Relaxed structures: amorphous Co70Y18B12

A learned potential made each cell by melting and quenching, and DFT then relaxed it at 0 K.

A cell of the glass, with its volume free (12 B, 70 Co and 18 Y atoms), relaxed in r2SCAN:
100
Lattice="11.0367 0 0 0 11.0367 0 0 0 11.0367" pbc="T T T"
B 10.787 7.246 0.343
Y 10.771 2.221 0.357
Y 7.277 1.766 0.463
Y 6.183 4.884 0.462
Co 6.143 10.102 0.665
Co 3.217 4.86 0.788
Co 6.411 7.724 0.865
B 4.239 2.951 0.97
Co 8.765 4.249 1.199
Y 3.693 9.44 1.186
Co 8.915 6.698 1.27
Co 2.163 7.097 1.34
Co 2.575 1.156 1.602
Y 0.552 10.369 1.708
Co 4.524 6.534 1.925
Y 0.385 5.136 2.103
Co 10.956 7.914 2.166
Co 2.669 3.215 2.462
Co 9.091 1.308 2.672
Co 4.947 3.997 2.656
Co 6.998 6.401 2.738
Y 5.205 1.121 2.907
Co 7.266 3.602 2.995
B 8.793 5.266 2.96
Y 7.785 9.62 2.966
Co 0.261 2.049 3.202
B 3.34 7.493 3.196
B 1.652 7.658 3.192
Co 2.856 5.401 3.334
Co 5.322 8.278 3.337
Co 9.187 7.212 3.576
Co 9.499 3.441 3.729
Co 2.362 1.224 3.949
Co 1.47 3.655 4.491
Co 0.166 8.105 4.472
Co 7.876 1.406 4.641
Co 3.879 3.092 4.657
Co 7.91 5.235 4.748
Y 10.443 10.757 4.689
Co 7.183 7.662 4.764
Y 2.857 9.555 4.787
Y 5.099 5.862 4.896
Co 6.161 3.151 5.014
Co 2.142 6.776 5.069
B 0.837 1.931 5.258
B 8.176 3.409 5.472
Y 10.646 5.578 5.494
Co 7.541 10.282 5.663
Co 9.922 2.349 5.791
Co 9.341 8.403 5.762
Co 5.452 8.901 5.75
Co 2.788 4.661 6.077
Y 5.09 0.584 6.235
Co 2.624 2.017 6.388
B 7.295 8.526 6.621
Co 8.087 6.592 6.706
Co 0.631 0.771 6.841
Co 6.819 4.598 6.85
Co 3.553 7.053 6.877
Co 9.137 0.263 7.001
Co 7.538 2.122 7.017
Co 0.686 3.387 7.018
Co 4.88 3.105 7.104
Co 9.036 4.107 7.339
Y 1.056 8.312 7.373
Co 5.909 7.297 7.515
B 9.734 7.278 7.587
Co 4.107 9.131 7.659
Co 2.512 10.807 7.849
Co 4.71 5.249 7.891
Co 1.883 5.662 7.955
Co 8.757 8.962 7.989
Co 6.696 10.052 7.964
Co 2.821 3.598 8.214
Co 10.018 2.182 8.296
Co 10.518 5.588 8.294
Co 3.685 1.5 8.718
Co 5.929 1.399 8.831
Co 1.359 1.819 8.802
Co 6.78 3.533 8.874
Co 8.197 0.773 9.06
Y 10.917 10.58 9.18
Y 7.84 6.346 9.303
Co 0.645 3.942 9.452
Co 10.378 7.658 9.485
B 2.609 9.513 9.48
Co 4.525 10.382 9.531
Co 4.601 3.463 9.817
Co 8.87 3.603 9.761
Co 6.131 8.641 9.754
B 2.583 4.654 9.906
Y 3.861 7.056 9.851
B 6.513 10.83 9.915
Co 1.236 6.127 10.309
Co 2.316 0.27 10.421
Co 10.059 5.363 10.67
Co 1.282 8.536 10.664
Co 2.519 2.756 10.767
Y 8.665 9.337 10.912
Co 4.508 1.188 11.009

A cell of the glass, with its volume free (12 B, 70 Co and 18 Y atoms), relaxed in r2SCAN:
100
Lattice="11.0714 0 0 0 11.0714 0 0 0 11.0714" pbc="T T T"
Co 6.086 0.714 0.186
Co 6.73 2.927 0.18
Co 7.293 5.25 0.172
Co 8.655 1.17 0.286
Co 3.336 6.361 0.258
Co 3.443 8.661 0.277
Co 4.405 2.54 0.369
Co 5.068 4.842 0.485
B 1.605 7.679 0.589
B 1.261 3.326 1.025
Co 7.655 7.337 0.965
Co 1.232 5.519 1.083
B 3.19 1.203 1.196
Co 10.873 1.871 1.254
Co 9.062 3.454 1.285
Co 5.642 9.473 1.265
B 9.59 8.324 1.371
Co 9.85 10.347 1.709
Y 1.656 10.268 1.806
Co 0.208 7.562 1.931
Co 7.425 10.83 1.861
B 9.216 1.128 2.252
Co 6.279 4.112 2.288
Co 7.449 2.057 2.352
Co 2.577 7.364 2.394
Co 1.945 1.928 2.471
Y 3.241 4.318 2.555
Co 0.306 3.973 2.66
Y 5.493 6.92 2.675
Co 8.026 8.772 2.652
Y 9.084 5.877 2.826
Co 3.962 9.169 2.864
Y 4.933 1.015 2.966
Co 10.906 0.596 3.428
Co 9.535 2.742 3.575
B 7.703 3.648 3.566
Co 0.945 6.147 3.68
Co 6.093 9.539 3.851
Y 10.706 8.746 4.269
Co 1.998 11.061 4.389
Co 0.77 2.371 4.495
Co 3.229 6.283 4.55
Co 2.378 8.523 4.538
Y 8.293 11.063 4.533
Co 2.028 4.308 5.004
Co 10.762 4.552 4.975
Co 7.291 2.462 5.12
Co 8.412 4.756 5.077
Co 4.137 10.191 5.059
Y 5.417 4.414 5.174
Co 5.796 0.785 5.556
Y 7.449 7.58 5.798
Co 9.575 2.748 5.948
Co 9.969 6.548 5.927
Co 1.385 6.826 5.991
Y 3.217 1.928 6.149
Y 11.046 0.304 6.464
Y 4.185 7.74 6.692
Co 2.148 9.612 6.722
Co 0.793 2.899 6.805
Co 6.466 10.027 6.77
Co 8.094 1.19 7.007
Co 2.592 4.991 7.02
Co 0.052 8.348 7.098
Co 4.255 10.825 7.279
Co 5.861 1.922 7.53
Co 8.919 9.584 7.53
Y 7.666 4.284 7.614
Y 10.901 4.94 7.85
Co 9.162 7.345 8.097
Co 9.652 2.5 8.262
B 7.503 10.825 8.282
Co 6.111 8.406 8.59
Co 2.526 0.519 8.738
Co 2.269 3.281 8.702
Co 0.723 9.982 8.796
Co 0.562 1.632 8.879
Y 4.696 4.961 8.91
Co 9.444 0.308 8.967
Co 3.497 9.447 8.983
Y 1.785 7.251 9.081
B 10.384 8.613 9.063
Co 5.682 10.831 9.118
Co 4.294 1.907 9.215
Co 7.383 1.589 9.344
Co 7.406 6.629 9.337
B 4.277 7.737 9.586
Co 8.705 3.645 10.1
B 10.098 2.028 10.299
B 5.154 9.246 10.294
B 2.041 10.019 10.266
Co 0.224 3.62 10.453
Y 8.091 9.441 10.452
Co 10.988 0.129 10.694
Y 9.93 6.275 10.723
Co 2.711 4.129 10.807
Co 1.968 1.78 10.864
Co 5.677 7.229 10.873
Co 3.836 11.019 10.91
Co 0.054 8.867 10.968

A cell of the glass, with its volume free (12 B, 70 Co and 18 Y atoms), relaxed in r2SCAN:
100
Lattice="11.1095 0 0 0 11.1095 0 0 0 11.1095" pbc="T T T"
Y 1.909 4.245 0.232
B 9.557 2.962 0.527
Co 5.622 6.708 0.493
Co 0.102 1.787 0.576
Co 9.026 6.733 0.612
Y 9.858 9.717 0.681
Co 4.732 4.593 0.803
Co 4.085 2.374 0.859
Co 10.484 4.758 0.873
Co 7.1 8.349 0.87
Co 6.406 1.462 1.17
Co 1.004 6.822 1.384
Co 1.253 10.743 1.48
Y 7.554 4.583 1.623
Co 8.788 1.528 1.723
Co 2.485 8.676 1.73
Co 1.854 2.148 2.091
Co 3.616 6.35 2.132
B 10.66 0.796 2.22
Co 4.958 8.567 2.19
Co 8.441 7.77 2.624
Co 5.482 2.835 2.671
Co 10.176 6.09 2.678
Co 3.442 3.806 2.755
Co 11.02 8.295 2.829
Y 7.178 10.422 2.833
Y 3.859 0.312 2.887
Co 1.356 5.079 2.888
Co 6.305 6.956 2.941
B 10.885 10.368 3.005
Y 10.486 3.324 3.508
B 3.481 8.714 3.507
Co 1.017 0.849 3.718
Co 5.406 4.942 3.663
Co 1.969 7.291 3.706
Co 1.656 9.724 3.725
Co 9.538 0.606 3.977
B 9.622 7.365 4.237
Co 8.349 5.687 4.255
Co 9.361 9.374 4.263
Co 4.426 7.082 4.449
Y 7.403 2.528 4.491
Co 1.982 2.935 4.472
Co 3.01 5.232 4.541
Co 5.369 9.237 4.475
Co 0.059 6.152 4.825
B 11.02 10.494 4.766
Co 7.251 7.892 4.873
Co 0.34 8.46 5.307
Co 3.225 9.309 5.405
Co 2.774 0.931 5.561
Co 6.448 5.634 5.606
Co 0.214 1.432 5.732
Y 4.478 3.097 5.679
Co 4.843 11.099 5.735
Co 2.354 6.988 6.014
Co 1.348 4.639 6.078
Co 9.156 1.576 6.232
Co 9.21 7.75 6.155
Co 1.32 10.463 6.185
Co 10.087 10.143 6.536
Y 7.471 10.4 6.47
Y 9.356 5.062 6.892
B 2.039 8.708 6.949
Co 1.755 2.457 7.076
Y 4.928 7.963 7.137
Co 0.222 7.068 7.19
Co 3.677 5.433 7.297
B 1.755 5.977 7.693
Co 10.482 2.629 7.773
Co 5.927 5.214 7.786
Co 5.347 0.817 7.873
B 9.946 8.493 7.863
Co 0.202 0.507 7.982
B 9.25 0.648 8
Y 7.335 2.684 8.19
Co 0.662 9.256 8.293
Y 2.946 10.936 8.329
Co 1.177 4.27 8.471
Co 2.482 7.666 8.637
Co 9.648 10.09 8.948
Y 3.952 3.241 9.038
B 2.628 5.688 9.174
Y 7.713 7.489 9.221
Co 1.133 2.069 9.438
Co 4.607 6.161 9.543
Y 0.025 6.702 9.812
Co 9.725 1.358 9.907
Co 10.413 3.682 9.867
Co 6.389 4.747 10.063
Co 8.651 5.043 10.098
Co 0.641 10.896 10.138
Y 7.335 10.888 10.051
Co 5.057 1.154 10.186
Co 1.713 8.95 10.641
Co 7.806 2.548 10.828
Y 4.456 9.318 10.786
B 5.851 2.998 10.996
Co 2.923 6.881 10.986
Co 2.488 1.02 11.088

A cell of the glass, with its volume free (12 B, 70 Co and 18 Y atoms), relaxed in r2SCAN:
100
Lattice="11.0582 0 0 0 11.0582 0 0 0 11.0582" pbc="T T T"
Co 7.723 7.597 0.048
Co 6.96 1.242 0.15
Co 2.206 9.088 0.23
Co 11.03 9.631 0.206
Y 4.266 0.164 0.401
B 9.444 3.653 0.352
B 7.2 5.65 0.414
Y 4.923 7.436 0.522
Co 3.764 3.404 0.594
B 8.875 6.459 1.093
Co 2.012 2.053 1.447
Co 5.991 4.184 1.529
Y 7.254 9.847 1.504
Co 9.604 8.209 1.606
Co 8.493 4.644 1.741
Co 2.098 4.786 1.676
Y 10.061 0.396 1.861
Co 8.068 2.408 1.913
Co 2.429 7.061 1.874
Co 10.583 3.151 2.045
Co 1.604 10.69 2.019
Co 5.42 1.982 2.067
Co 3.367 9.162 2.226
Co 4.318 5.453 2.485
Co 0.715 8.636 2.623
Y 10.74 5.905 2.938
Co 3.377 0.759 3.048
B 1.316 3.541 2.998
Y 7.267 6.677 3.027
Co 3.495 3.16 3.131
Co 7.089 0.922 3.312
Co 5.104 10.258 3.345
B 9.235 3.754 3.44
Co 1.064 1.514 3.559
Co 4.727 7.821 3.555
Co 9.422 8.672 3.734
Co 9.415 1.834 4.151
Y 6.538 3.564 4.237
Co 6.888 9.023 4.16
Co 10.976 10.507 4.335
Co 8.553 10.65 4.33
Co 5.036 1.339 4.568
B 1.993 3.239 4.582
Co 0.008 3.665 4.561
Y 2.528 5.961 4.656
Y 2.622 9.757 4.842
Co 8.828 5.13 4.938
B 6.321 10.853 4.964
Co 0.177 8.015 5.098
Co 2.861 1.583 5.343
Co 3.908 3.624 5.578
Co 5.278 9.131 5.744
B 9.701 9.422 5.731
Co 0.526 1.278 5.8
Co 8.944 7.461 5.811
Co 7.336 1.189 5.977
Co 10.809 5.809 6.067
Y 6.077 6.693 6.214
Co 9.536 0.327 6.266
Co 7.518 9.797 6.307
Y 9.269 3.108 6.643
Co 0.491 9.918 6.647
Co 1.87 7.704 6.923
Co 3.725 5.312 7.105
Y 1.582 3.487 7.155
Y 4.918 0.6 7.343
Co 4.016 8.358 7.415
Co 2.116 0.531 7.487
Co 8.52 5.809 7.532
B 2.468 9.621 7.478
Co 10.769 7.588 7.632
Co 9.312 9.456 7.746
B 8.084 0.068 7.792
Y 6.12 3.802 7.851
Co 10.574 5.352 8.493
Co 1.863 5.948 8.522
Y 10.724 0.753 8.781
Co 7.576 1.622 8.947
Co 4.599 6.414 8.854
Y 6.416 9.062 8.88
Co 0.98 9.338 8.928
Co 8.896 7.55 9.079
Co 9.327 3.514 9.234
Co 3.527 4.013 9.173
Co 3.205 10.184 9.226
Co 2.95 1.718 9.376
Co 6.896 6.094 9.36
Co 2.864 7.852 9.419
B 10.111 9.239 9.523
Co 8.515 10.68 9.934
Co 5.272 2.4 10.11
Co 9.013 5.444 10.405
Y 0.896 3.576 10.495
Co 5.313 4.853 10.505
Co 7.398 3.616 10.696
Y 0.266 7.01 10.739
Co 1.641 0.395 10.782
Co 9.185 1.8 10.826
Co 2.976 5.678 10.765
B 9.118 8.961 10.872
